Relaxed structures from a DFT study of these cases:
- (1,3-cyclohexadiene)(p-cymene)ruthenium adsorbed on AlN(0001), with NH2 on three in four of the top Al atoms and NH3 on the rest
- the reaction N-H* + Ru(cymene)(chd) → N-Ru(cymene)(chd·H)* (Ru(cymene)(chd) = (1,3-cyclohexadiene)(p-cymene)ruthenium) on AlN(0001), with NH2 on three in four of the top Al atoms and NH3 on the rest
- the reaction N-H* + Ru(cymene)(chd) → N-Ru(chd)(cymene·H)* (Ru(cymene)(chd) = (1,3-cyclohexadiene)(p-cymene)ruthenium) on AlN(0001), with NH2 on three in four of the top Al atoms and NH3 on the rest
- the reaction Ru(cymene)(chd) → Ru(cymene)* + chd (Ru(cymene)(chd) = (1,3-cyclohexadiene)(p-cymene)ruthenium) on AlN(0001), with NH2 on three in four of the top Al atoms and NH3 on the rest

They can include metastable forms and reference structures, such as a clean host or a free molecule. Learned potentials proposed many of the starting structures, and made any amorphous part.

A slab (Al48C16H58N60Ru), relaxed in r2SCAN+rVV10 with the first 57 atoms held:
183
Lattice="10.7517 0 0 -5.3759 9.3113 0 0 0 35" pbc="T T F"
H 1.787 0.009 6
H -0.886 1.552 6
H 1.786 3.095 6
H 7.163 3.113 6
H 4.49 4.656 6
H 1.787 6.216 6
H 7.163 6.199 6
H -0.885 7.759 6
H 1.787 9.303 6
N 7.169 0.002 7.022
N 4.48 1.552 7.023
N 9.854 1.552 7.022
N 1.793 3.106 7.022
N 7.169 3.103 7.022
N -0.896 4.656 7.023
N 4.478 4.656 7.022
N -3.583 6.209 7.023
N 1.793 6.206 7.022
N -0.897 7.76 7.023
N 4.48 7.759 7.023
N -3.583 9.31 7.023
Al 3.621 0.063 7.587
Al 0.896 1.552 7.617
Al 6.199 1.552 7.587
Al 3.62 3.04 7.587
Al -1.755 3.167 7.587
Al 0.823 4.656 7.587
Al 6.272 4.656 7.617
Al -1.755 6.144 7.587
Al 3.62 6.271 7.587
Al 0.896 7.76 7.617
Al 6.199 7.759 7.587
Al 3.621 9.248 7.587
N 3.584 0 9.482
N 8.96 0 9.482
N 0.896 1.552 9.482
N 6.272 1.552 9.482
N -1.792 3.104 9.482
N 3.584 3.104 9.482
N 0.896 4.656 9.482
N 6.272 4.656 9.482
N -1.792 6.208 9.482
N 3.584 6.208 9.482
N -4.48 7.759 9.482
N 0.896 7.759 9.482
Al 1.792 0 10.07
Al 7.168 0 10.07
Al -0.896 1.552 10.07
Al 4.48 1.552 10.07
Al 1.792 3.104 10.07
Al 7.168 3.104 10.07
Al -0.896 4.656 10.07
Al 4.48 4.656 10.07
Al -3.584 6.208 10.07
Al 1.792 6.208 10.07
Al -0.896 7.759 10.07
Al 4.48 7.759 10.07
N 1.791 0.008 11.945
N 7.163 6.203 11.946
N -0.889 7.757 11.945
N -0.892 1.55 11.952
N 4.481 1.555 11.958
N 1.787 3.103 11.951
N 7.169 3.108 11.952
N -0.895 4.654 11.958
N 4.483 4.651 11.951
N 1.793 6.212 11.951
N 4.477 7.759 11.957
N 1.787 9.31 11.952
Al -4.474 7.763 12.549
Al 8.953 0.004 12.566
Al 0.896 1.555 12.583
Al 6.278 1.556 12.569
Al 3.575 3.107 12.569
Al 8.96 3.097 12.569
Al 0.902 4.661 12.568
Al 6.271 4.653 12.581
Al -1.796 6.212 12.552
Al 3.584 6.198 12.564
Al 0.897 7.76 12.583
Al -1.791 9.305 12.553
N -1.802 6.212 14.427
N 3.596 6.19 14.448
N -4.471 7.769 14.422
N -1.788 9.299 14.427
N 3.572 9.308 14.45
N 0.896 1.555 14.462
N 6.275 1.564 14.454
N -1.783 3.096 14.455
N 3.564 3.099 14.455
N 0.901 4.673 14.453
N 6.271 4.654 14.459
N 0.897 7.76 14.461
Al 4.474 1.545 14.974
Al -0.899 4.665 14.974
Al 4.487 7.755 14.96
Al 1.802 0.004 15.058
Al 7.155 0.005 15.091
Al 9.859 1.538 15.087
Al 1.768 3.111 15.092
Al 7.178 3.113 15.092
Al 4.487 4.633 15.085
Al 1.808 6.224 15.084
Al 7.16 6.215 15.05
Al -0.896 7.751 15.066
N 1.881 0.106 16.914
N 7.01 0.055 16.935
N 9.886 1.377 16.935
N 4.42 1.47 16.905
N 1.579 3.168 16.936
N 7.291 3.224 16.937
N 4.538 4.448 16.928
N -0.934 4.749 16.909
N 7.058 6.236 16.913
N 1.944 6.361 16.921
N -0.859 7.641 16.93
N 4.585 7.748 16.886
H 1.037 0.575 17.236
H 5.203 0.884 17.22
H 3.513 1.031 17.176
H -1.83 4.356 17.225
H 7.08 5.26 17.21
H -0.867 5.752 17.184
H 5.426 7.199 17.159
H 4.688 8.727 17.185
H 4.517 2.419 17.277
H -0.154 4.195 17.275
H 3.726 7.352 17.276
H -0.024 8.129 17.25
H 7.162 0.915 17.44
H 9.032 1.113 17.404
H 7.945 2.645 17.443
H 1.789 4.038 17.408
H 3.679 4.196 17.396
H 2.599 5.766 17.407
H -2.874 6.642 17.352
H -1.614 8.124 17.403
H -3.5 8.533 17.408
H -0.371 2.085 17.464
H 1.887 2.4 17.517
H 6.432 3.328 17.464
H 5.045 5.101 17.512
H 1.133 6.493 17.51
H 1.973 8.575 17.466
H 10.623 0.09 19.094
H 6.449 7.21 19.135
H 7.016 5.089 19.405
H 2.657 7.682 19.415
H 3.408 5.296 19.451
H 1.719 5.352 19.941
H -1.67 6.512 19.887
C -5.104 9.026 20.028
C -4.421 7.776 20.052
C 2.737 5.643 20.244
H 9.463 1.856 20.279
C 2.854 7.151 20.345
C 6.943 4.844 20.467
H 7.473 3.9 20.622
H 5.89 4.703 20.712
C -1.731 6.184 20.93
H 0.126 2.625 21.001
H -1.148 5.265 21.029
C -0.603 1.82 21.129
C 0.083 0.488 21.199
C -3.192 5.942 21.329
C -3.952 7.247 21.271
H 3.836 4.178 21.417
H -1.262 6.952 21.549
Ru 4.607 7.728 21.468
C 2.488 7.842 21.547
C 3.126 4.993 21.576
H 1.982 8.803 21.557
H 9.581 2.023 22.038
H 2.249 4.541 22.057
H -3.214 5.609 22.373
C -4.837 9.258 22.427
C 3.728 6.037 22.503
C -4.189 7.999 22.461
C 2.986 7.241 22.741
H 0.367 0.489 23.35
H 4.275 5.635 23.354
H -3.885 7.58 23.414
H 2.875 7.715 23.71

A slab (Al48C16H58N60Ru), relaxed in r2SCAN+rVV10 with the first 57 atoms held:
183
Lattice="10.7517 0 0 -5.3759 9.3113 0 0 0 35" pbc="T T F"
H 1.787 0.009 6
H -0.886 1.552 6
H 1.786 3.095 6
H 7.163 3.113 6
H 4.49 4.656 6
H 1.787 6.216 6
H 7.163 6.199 6
H -0.885 7.759 6
H 1.787 9.303 6
N 7.169 0.002 7.022
N 4.48 1.552 7.023
N 9.854 1.552 7.022
N 1.793 3.106 7.022
N 7.169 3.103 7.022
N -0.896 4.656 7.023
N 4.478 4.656 7.022
N -3.583 6.209 7.023
N 1.793 6.206 7.022
N -0.897 7.76 7.023
N 4.48 7.759 7.023
N -3.583 9.31 7.023
Al 3.621 0.063 7.587
Al 0.896 1.552 7.617
Al 6.199 1.552 7.587
Al 3.62 3.04 7.587
Al -1.755 3.167 7.587
Al 0.823 4.656 7.587
Al 6.272 4.656 7.617
Al -1.755 6.144 7.587
Al 3.62 6.271 7.587
Al 0.896 7.76 7.617
Al 6.199 7.759 7.587
Al 3.621 9.248 7.587
N 3.584 0 9.482
N 8.96 0 9.482
N 0.896 1.552 9.482
N 6.272 1.552 9.482
N -1.792 3.104 9.482
N 3.584 3.104 9.482
N 0.896 4.656 9.482
N 6.272 4.656 9.482
N -1.792 6.208 9.482
N 3.584 6.208 9.482
N -4.48 7.759 9.482
N 0.896 7.759 9.482
Al 1.792 0 10.07
Al 7.168 0 10.07
Al -0.896 1.552 10.07
Al 4.48 1.552 10.07
Al 1.792 3.104 10.07
Al 7.168 3.104 10.07
Al -0.896 4.656 10.07
Al 4.48 4.656 10.07
Al -3.584 6.208 10.07
Al 1.792 6.208 10.07
Al -0.896 7.759 10.07
Al 4.48 7.759 10.07
N 1.791 0.008 11.945
N 7.163 6.202 11.946
N -0.889 7.757 11.945
N -0.893 1.549 11.951
N 4.481 1.555 11.958
N 1.787 3.104 11.951
N 7.169 3.108 11.952
N -0.894 4.654 11.958
N 4.483 4.652 11.951
N 1.793 6.213 11.952
N 4.477 7.759 11.957
N 1.788 9.309 11.951
Al -4.474 7.762 12.549
Al 8.953 0.004 12.567
Al 0.894 1.555 12.581
Al 6.279 1.555 12.567
Al 3.575 3.108 12.567
Al 8.96 3.097 12.568
Al 0.903 4.662 12.568
Al 6.27 4.653 12.582
Al -1.797 6.211 12.553
Al 3.585 6.198 12.567
Al 0.898 7.759 12.584
Al -1.791 9.304 12.551
N -1.803 6.212 14.428
N -4.471 7.767 14.422
N -1.788 9.298 14.425
N 0.894 1.556 14.458
N 6.278 1.563 14.451
N -1.783 3.096 14.454
N 3.564 3.1 14.453
N 0.902 4.675 14.454
N 6.269 4.653 14.461
N 3.597 6.192 14.452
N 0.897 7.76 14.464
N 3.572 9.309 14.451
Al 4.477 1.545 14.964
Al -0.899 4.665 14.973
Al 4.488 7.758 14.964
Al 1.8 0.005 15.051
Al 7.156 0.005 15.094
Al 9.86 1.538 15.09
Al 1.768 3.11 15.089
Al 7.179 3.113 15.091
Al 4.485 4.632 15.088
Al 1.81 6.225 15.088
Al 7.159 6.213 15.055
Al -0.898 7.751 15.065
N 1.878 0.118 16.903
N 7.015 0.053 16.937
N 9.886 1.374 16.937
N 4.422 1.469 16.889
N 1.575 3.171 16.931
N 7.295 3.221 16.934
N 4.537 4.454 16.932
N -0.938 4.743 16.907
N 7.056 6.238 16.918
N 1.955 6.36 16.93
N -0.849 7.638 16.929
N 4.589 7.755 16.893
H 3.509 1.035 17.148
H 1.024 0.559 17.241
H 5.193 0.877 17.217
H -1.837 4.351 17.217
H 7.079 5.271 17.241
H -0.866 5.745 17.185
H 5.428 7.198 17.158
H -0.011 8.131 17.236
H 4.698 8.732 17.197
H 4.518 2.411 17.276
H -0.159 4.183 17.268
H 3.724 7.361 17.274
H 7.14 0.914 17.448
H 9.031 1.103 17.402
H 7.944 2.632 17.433
H 1.793 4.042 17.394
H 3.694 4.187 17.42
H 2.613 5.753 17.398
H -2.882 6.657 17.354
H -1.597 8.111 17.423
H -3.454 8.553 17.407
H -0.372 2.075 17.475
H 1.885 2.404 17.512
H 6.438 3.326 17.463
H 5.053 5.109 17.505
H 1.14 6.478 17.517
H 1.974 8.578 17.479
H 2.764 1.072 19.12
H -4.252 7.497 19.05
H 10.281 0.005 19.637
H 6.311 4.724 19.645
H -0.608 8.98 19.55
H -2.41 6.161 19.708
H 5.26 1.332 19.819
H 7.751 3.765 20.008
C 3.155 0.949 20.127
C 6.272 7.698 20.091
C 4.61 0.532 20.205
C 7.097 4.555 20.385
C 5.355 8.719 20.425
C -2.861 5.837 20.654
H 1.883 2.598 20.927
C 2.587 1.798 21.134
C -3.795 6.946 21.079
H -1.007 4.881 21.219
H 6.622 4.196 21.303
H 9.516 1.606 21.385
Ru -3.463 9.118 21.467
C -1.732 5.579 21.646
C 4.979 0.181 21.652
H 0.046 8.494 21.705
C 5.095 9.039 21.786
H -1.216 6.506 21.9
H 5.74 0.874 22.036
C 9.516 0.825 22.148
H 8.496 0.441 22.233
C -4.102 7.242 22.44
C 3.744 0.241 22.534
C 2.901 1.401 22.465
H -2.106 5.129 22.569
C 5.711 8.239 22.788
H 9.785 1.279 23.102
H -3.575 6.724 23.231
H 2.453 1.884 23.327
H -1.512 9.108 23.521
H 5.528 8.46 23.833

A slab (Al48C16H58N60Ru), relaxed in r2SCAN+rVV10 with the first 57 atoms held:
183
Lattice="10.7517 0 0 -5.3759 9.3113 0 0 0 35" pbc="T T F"
H 1.787 0.009 6
H -0.886 1.552 6
H 1.786 3.095 6
H 7.163 3.113 6
H 4.49 4.656 6
H 1.787 6.216 6
H 7.163 6.199 6
H -0.885 7.759 6
H 1.787 9.303 6
N 7.169 0.002 7.022
N 4.48 1.552 7.023
N 9.854 1.552 7.022
N 1.793 3.106 7.022
N 7.169 3.103 7.022
N -0.896 4.656 7.023
N 4.478 4.656 7.022
N -3.583 6.209 7.023
N 1.793 6.206 7.022
N -0.897 7.76 7.023
N 4.48 7.759 7.023
N -3.583 9.31 7.023
Al 3.621 0.063 7.587
Al 0.896 1.552 7.617
Al 6.199 1.552 7.587
Al 3.62 3.04 7.587
Al -1.755 3.167 7.587
Al 0.823 4.656 7.587
Al 6.272 4.656 7.617
Al -1.755 6.144 7.587
Al 3.62 6.271 7.587
Al 0.896 7.76 7.617
Al 6.199 7.759 7.587
Al 3.621 9.248 7.587
N 3.584 0 9.482
N 8.96 0 9.482
N 0.896 1.552 9.482
N 6.272 1.552 9.482
N -1.792 3.104 9.482
N 3.584 3.104 9.482
N 0.896 4.656 9.482
N 6.272 4.656 9.482
N -1.792 6.208 9.482
N 3.584 6.208 9.482
N -4.48 7.759 9.482
N 0.896 7.759 9.482
Al 1.792 0 10.07
Al 7.168 0 10.07
Al -0.896 1.552 10.07
Al 4.48 1.552 10.07
Al 1.792 3.104 10.07
Al 7.168 3.104 10.07
Al -0.896 4.656 10.07
Al 4.48 4.656 10.07
Al -3.584 6.208 10.07
Al 1.792 6.208 10.07
Al -0.896 7.759 10.07
Al 4.48 7.759 10.07
N 1.788 0.005 11.948
N 1.787 3.1 11.948
N 4.485 4.655 11.948
N 1.79 6.212 11.948
N 7.165 6.202 11.947
N -0.889 7.759 11.947
N -0.894 1.551 11.954
N 4.482 1.553 11.957
N 7.169 3.107 11.954
N -0.896 4.653 11.957
N 4.478 7.761 11.956
N 1.79 9.31 11.954
Al 8.956 0.003 12.572
Al 0.894 1.553 12.583
Al 6.278 1.554 12.57
Al 3.578 3.109 12.557
Al 8.96 3.098 12.573
Al 0.902 4.658 12.561
Al 6.272 4.653 12.582
Al -1.795 6.212 12.556
Al 3.582 6.202 12.559
Al -4.475 7.758 12.555
Al 0.898 7.761 12.583
Al -1.795 9.306 12.554
N 3.571 3.108 14.435
N 0.904 4.662 14.442
N -1.794 6.213 14.433
N 3.584 6.198 14.437
N -4.475 7.756 14.431
N -1.796 9.305 14.429
N 0.893 1.554 14.465
N 6.273 1.559 14.458
N -1.784 3.1 14.462
N 6.272 4.651 14.462
N 0.9 7.762 14.463
N 3.579 9.308 14.462
Al 4.467 1.551 14.966
Al -0.892 4.667 14.98
Al 4.487 7.749 14.979
Al 7.158 0.003 15.094
Al 9.86 1.541 15.096
Al 1.783 3.106 15.076
Al 7.176 3.112 15.094
Al 4.482 4.647 15.067
Al -3.583 6.208 15.071
Al 1.798 6.215 15.075
Al -0.897 7.759 15.068
Al -3.583 9.307 15.063
N 1.815 0.031 16.924
N 7.031 0.042 16.939
N 9.893 1.407 16.944
N 4.377 1.562 16.899
N 1.686 3.133 16.942
N 7.289 3.2 16.938
N 4.5 4.547 16.926
N -0.844 4.746 16.919
N 7.104 6.209 16.931
N 1.875 6.282 16.937
N -0.878 7.71 16.93
N 4.52 7.661 16.917
H 0.931 0.45 17.219
H 3.498 1.096 17.185
H 4.396 2.544 17.221
H -0.004 4.237 17.241
H 7.181 5.24 17.241
H -0.807 5.746 17.196
H 5.364 7.123 17.195
H 3.655 7.185 17.229
H -0.081 8.27 17.238
H 5.169 1.042 17.281
H 1.642 2.196 17.328
H -1.696 4.323 17.295
H 5.327 4.984 17.319
H 1.087 6.781 17.337
H 4.578 8.603 17.306
H 7.15 0.927 17.411
H 9.06 1.071 17.407
H 8.001 2.642 17.387
H 2.506 3.532 17.388
H 3.737 5.046 17.371
H 1.823 5.369 17.376
H -2.868 6.664 17.392
H -1.673 8.174 17.354
H -3.585 8.422 17.351
H -0.412 2.1 17.529
H 6.481 3.231 17.544
H 2.019 8.616 17.527
H 2.455 0.698 19.19
H 5.078 3.535 19.155
H 5.805 1.083 19.267
H -1.41 8.223 19.618
H 1.601 2.912 19.95
H -3.758 7.434 19.877
C 5.451 3.062 20.058
H -2.618 6.096 20.055
C 2.493 0.957 20.244
C 5.912 1.704 20.154
H 8.044 1.786 20.471
C -2.956 7.035 20.502
C -1.793 8.024 20.626
C 2.011 2.217 20.676
H -0.234 6.564 20.919
C 7.147 1.405 20.984
H 7.283 0.323 21.064
C 3.077 0.035 21.157
Ru 4.126 2.007 21.328
C 5.386 3.722 21.32
H 4.966 4.719 21.418
C -0.653 7.427 21.442
H -3.374 6.808 21.486
H 0.142 8.159 21.597
H 1.661 4.668 21.749
C 2.061 2.581 22.047
C 7.009 2.042 22.372
C 5.761 2.901 22.431
H -0.997 7.078 22.418
C 3.161 0.401 22.519
C 1.53 3.901 22.514
H 7.897 2.641 22.62
H 0.461 3.833 22.736
C 2.674 1.674 22.943
H 6.938 1.268 23.141
H -1.747 9.055 23.238
H 5.534 3.302 23.417
H 2.037 4.232 23.421
H 2.8 1.965 23.98

A slab (Al48C16H58N60Ru), relaxed in r2SCAN+rVV10 with the first 57 atoms held:
183
Lattice="10.7517 0 0 -5.3759 9.3113 0 0 0 35" pbc="T T F"
H 1.787 0.009 6
H -0.886 1.552 6
H 1.786 3.095 6
H 7.163 3.113 6
H 4.49 4.656 6
H 1.787 6.216 6
H 7.163 6.199 6
H -0.885 7.759 6
H 1.787 9.303 6
N 7.169 0.002 7.022
N 4.48 1.552 7.023
N 9.854 1.552 7.022
N 1.793 3.106 7.022
N 7.169 3.103 7.022
N -0.896 4.656 7.023
N 4.478 4.656 7.022
N -3.583 6.209 7.023
N 1.793 6.206 7.022
N -0.897 7.76 7.023
N 4.48 7.759 7.023
N -3.583 9.31 7.023
Al 3.621 0.063 7.587
Al 0.896 1.552 7.617
Al 6.199 1.552 7.587
Al 3.62 3.04 7.587
Al -1.755 3.167 7.587
Al 0.823 4.656 7.587
Al 6.272 4.656 7.617
Al -1.755 6.144 7.587
Al 3.62 6.271 7.587
Al 0.896 7.76 7.617
Al 6.199 7.759 7.587
Al 3.621 9.248 7.587
N 3.584 0 9.482
N 8.96 0 9.482
N 0.896 1.552 9.482
N 6.272 1.552 9.482
N -1.792 3.104 9.482
N 3.584 3.104 9.482
N 0.896 4.656 9.482
N 6.272 4.656 9.482
N -1.792 6.208 9.482
N 3.584 6.208 9.482
N -4.48 7.759 9.482
N 0.896 7.759 9.482
Al 1.792 0 10.07
Al 7.168 0 10.07
Al -0.896 1.552 10.07
Al 4.48 1.552 10.07
Al 1.792 3.104 10.07
Al 7.168 3.104 10.07
Al -0.896 4.656 10.07
Al 4.48 4.656 10.07
Al -3.584 6.208 10.07
Al 1.792 6.208 10.07
Al -0.896 7.759 10.07
Al 4.48 7.759 10.07
N 1.79 0.006 11.947
N 1.788 3.101 11.948
N 4.485 4.654 11.948
N 1.79 6.213 11.948
N 7.166 6.202 11.947
N -0.889 7.76 11.947
N 7.165 -0.001 11.954
N -0.893 1.551 11.954
N 4.482 1.553 11.957
N 7.168 3.106 11.954
N -0.895 4.654 11.956
N 4.478 7.761 11.957
Al 8.955 0.005 12.569
Al 0.895 1.554 12.584
Al 6.276 1.554 12.573
Al 3.579 3.108 12.561
Al 8.959 3.1 12.57
Al 0.903 4.658 12.562
Al 6.272 4.653 12.581
Al -1.792 6.213 12.555
Al 3.582 6.2 12.558
Al -4.474 7.76 12.551
Al 0.898 7.761 12.585
Al -1.794 9.307 12.556
N 3.573 3.107 14.44
N 0.906 4.663 14.442
N -1.791 6.215 14.429
N 3.586 6.196 14.437
N -4.473 7.758 14.425
N -1.795 9.305 14.432
N 0.893 1.554 14.464
N 6.271 1.559 14.463
N -1.787 3.103 14.458
N 6.272 4.651 14.46
N 0.9 7.761 14.466
N 3.576 9.31 14.457
Al 4.467 1.549 14.981
Al -0.891 4.668 14.978
Al 4.488 7.752 14.964
Al 7.158 0.003 15.095
Al 9.858 1.545 15.089
Al 1.783 3.105 15.078
Al 7.175 3.112 15.092
Al 4.483 4.646 15.072
Al -3.582 6.21 15.057
Al 1.801 6.215 15.077
Al -0.898 7.76 15.073
Al -3.582 9.307 15.068
N 1.826 0.049 16.924
N 7.032 0.042 16.942
N 9.879 1.423 16.931
N 4.37 1.557 16.919
N 1.683 3.145 16.941
N 7.275 3.203 16.939
N 4.511 4.536 16.932
N -0.828 4.74 16.916
N 7.124 6.207 16.916
N 1.889 6.285 16.942
N -0.867 7.708 16.936
N 4.527 7.663 16.897
H 0.952 0.479 17.226
H 3.48 1.095 17.194
H 4.392 2.542 17.235
H 0.019 4.229 17.225
H 7.216 5.231 17.205
H -0.786 5.738 17.198
H 5.376 7.132 17.164
H 3.667 7.182 17.212
H -0.063 8.263 17.233
H 5.155 1.032 17.308
H -1.669 4.317 17.312
H 5.346 4.948 17.331
H 1.099 6.784 17.34
H 4.586 8.603 17.292
H 7.156 0.935 17.398
H 9.062 1.063 17.402
H 1.634 2.218 17.351
H 7.993 2.654 17.391
H 2.498 3.551 17.387
H 3.756 5.029 17.395
H 1.83 5.37 17.377
H -2.832 6.661 17.351
H -1.65 8.17 17.386
H -3.549 8.467 17.403
H -0.412 2.091 17.534
H 6.452 3.226 17.526
H 2.042 8.625 17.528
H 6.015 6.356 19.02
H -0.05 0.216 19.109
H 3.561 6.401 19.486
H 7.884 4.322 19.554
H -2.534 6.763 19.834
H 2.281 0.547 19.875
C 5.655 6.274 20.041
H 1.458 2.085 20.056
H -1.209 4.661 20.081
C 0.177 0.346 20.164
C 4.268 6.302 20.304
C 1.49 1.053 20.438
C -2.261 4.709 20.377
H 8.774 0.63 20.673
C -2.663 6.144 20.732
C 9.797 0.538 21.025
C 6.62 6.208 21.083
H 1.802 6.933 21.141
H 8.354 4.046 21.236
H -0.734 6.803 21.445
Ru 5.28 7.945 21.445
C 3.787 6.304 21.642
C -1.755 6.707 21.82
C 1.791 1.031 21.941
C 2.317 6.369 21.922
H 1.878 5.368 21.954
H 2.784 0.616 22.13
H -2.1 7.689 22.148
C 10.108 0.447 22.41
H 1.808 2.051 22.351
C 6.123 6.15 22.416
C 0.746 0.203 22.671
H -1.718 6.045 22.69
C 4.737 6.17 22.693
H 2.119 6.852 22.88
H 9.337 0.467 23.173
H 6.819 6.144 23.246
H 4.397 6.167 23.722
H -4.375 9.258 23.697

A slab (Al48C16H58N60Ru), relaxed in r2SCAN+rVV10 with the first 57 atoms held:
183
Lattice="10.7517 0 0 -5.3759 9.3113 0 0 0 35" pbc="T T F"
H 1.787 0.009 6
H -0.886 1.552 6
H 1.786 3.095 6
H 7.163 3.113 6
H 4.49 4.656 6
H 1.787 6.216 6
H 7.163 6.199 6
H -0.885 7.759 6
H 1.787 9.303 6
N 7.169 0.002 7.022
N 4.48 1.552 7.023
N 9.854 1.552 7.022
N 1.793 3.106 7.022
N 7.169 3.103 7.022
N -0.896 4.656 7.023
N 4.478 4.656 7.022
N -3.583 6.209 7.023
N 1.793 6.206 7.022
N -0.897 7.76 7.023
N 4.48 7.759 7.023
N -3.583 9.31 7.023
Al 3.621 0.063 7.587
Al 0.896 1.552 7.617
Al 6.199 1.552 7.587
Al 3.62 3.04 7.587
Al -1.755 3.167 7.587
Al 0.823 4.656 7.587
Al 6.272 4.656 7.617
Al -1.755 6.144 7.587
Al 3.62 6.271 7.587
Al 0.896 7.76 7.617
Al 6.199 7.759 7.587
Al 3.621 9.248 7.587
N 3.584 0 9.482
N 8.96 0 9.482
N 0.896 1.552 9.482
N 6.272 1.552 9.482
N -1.792 3.104 9.482
N 3.584 3.104 9.482
N 0.896 4.656 9.482
N 6.272 4.656 9.482
N -1.792 6.208 9.482
N 3.584 6.208 9.482
N -4.48 7.759 9.482
N 0.896 7.759 9.482
Al 1.792 0 10.07
Al 7.168 0 10.07
Al -0.896 1.552 10.07
Al 4.48 1.552 10.07
Al 1.792 3.104 10.07
Al 7.168 3.104 10.07
Al -0.896 4.656 10.07
Al 4.48 4.656 10.07
Al -3.584 6.208 10.07
Al 1.792 6.208 10.07
Al -0.896 7.759 10.07
Al 4.48 7.759 10.07
N 1.791 0.008 11.946
N 7.162 6.203 11.945
N -0.889 7.758 11.946
N -0.892 1.549 11.951
N 4.48 1.554 11.958
N 1.787 3.102 11.951
N 7.168 3.108 11.951
N -0.894 4.654 11.958
N 4.483 4.651 11.951
N 1.794 6.213 11.95
N 4.478 7.759 11.958
N 1.787 9.31 11.951
Al 8.953 0.005 12.566
Al 0.895 1.554 12.585
Al 6.277 1.555 12.568
Al 3.576 3.106 12.567
Al 8.96 3.096 12.566
Al 0.904 4.661 12.566
Al 6.271 4.654 12.581
Al -1.797 6.212 12.551
Al 3.585 6.199 12.565
Al -4.473 7.763 12.552
Al 0.898 7.759 12.583
Al -1.793 9.305 12.554
N 0.905 4.674 14.45
N -1.803 6.212 14.425
N -4.47 7.769 14.427
N -1.791 9.299 14.43
N 8.947 -0.001 14.45
N 0.896 1.554 14.465
N 6.273 1.563 14.452
N -1.784 3.094 14.45
N 3.565 3.098 14.452
N 6.271 4.654 14.46
N 3.597 6.193 14.45
N 0.898 7.759 14.462
Al 4.473 1.544 14.973
Al -0.897 4.663 14.96
Al 4.487 7.76 14.961
Al 1.8 0.005 15.066
Al 7.154 0.005 15.091
Al 9.857 1.539 15.094
Al 1.77 3.111 15.089
Al 7.178 3.112 15.09
Al 4.486 4.631 15.081
Al 1.809 6.224 15.087
Al 7.161 6.214 15.058
Al -0.897 7.75 15.063
N 1.872 0.088 16.932
N 7.003 0.058 16.935
N 9.891 1.384 16.939
N 4.421 1.468 16.906
N 1.591 3.157 16.932
N 7.29 3.212 16.933
N 4.534 4.442 16.924
N -0.93 4.749 16.882
N 7.037 6.224 16.919
N 1.949 6.36 16.929
N -0.851 7.64 16.924
N 4.571 7.75 16.891
H 5.407 7.186 17.149
H 1.016 0.543 17.249
H 5.214 0.89 17.215
H 3.522 1.021 17.183
H -1.825 4.363 17.205
H 7.052 5.25 17.223
H -0.864 5.751 17.157
H -0.028 8.152 17.24
H 4.681 8.72 17.213
H 4.511 2.419 17.274
H -0.161 4.198 17.27
H 3.701 7.349 17.255
H 7.183 0.925 17.419
H 9.059 1.109 17.438
H 7.964 2.657 17.438
H 1.782 4.018 17.424
H 3.674 4.201 17.396
H 2.584 5.735 17.405
H -2.937 6.641 17.418
H -1.619 8.092 17.405
H -3.526 8.494 17.386
H -0.348 2.077 17.47
H 1.881 2.377 17.507
H 6.437 3.307 17.469
H 5.043 5.107 17.491
H 1.128 6.486 17.507
H 1.976 8.586 17.472
H 6.024 6.857 19.147
H -2.597 4.574 19.161
H -0.881 6.445 19.301
H 3.449 6.149 19.634
H 5.403 4.598 19.68
H 2.928 4.471 19.877
H -3.471 8.876 19.869
C -2.073 4.727 20.101
C -1.149 5.825 20.151
C 6.179 7.037 20.204
C 3.485 5.301 20.323
H -0.962 2.897 20.359
C 4.928 4.886 20.626
C -3.828 8.17 20.613
H 8.113 2.801 20.858
C -1.762 3.456 20.868
H 4.523 2.81 21.05
C 5.709 6.072 21.143
H 2.966 5.595 21.239
Ru -2.833 6.312 21.345
C -0.717 6.137 21.474
C 4.964 3.675 21.55
H 3.362 0.554 21.651
H -0.099 7.005 21.682
H 5.989 3.427 21.831
C -3.518 8.374 21.982
C -1.354 3.8 22.306
C 2.648 0.257 22.421
H 4.387 3.85 22.462
C -1.295 5.305 22.488
C 6.023 6.265 22.504
H 1.991 1.11 22.612
H -0.384 3.349 22.557
C -3.947 7.391 22.906
H 8.677 3.387 23.018
H 5.728 5.533 23.244
H 3.2 0.049 23.339
H -1.146 5.631 23.516
H -3.659 7.486 23.947
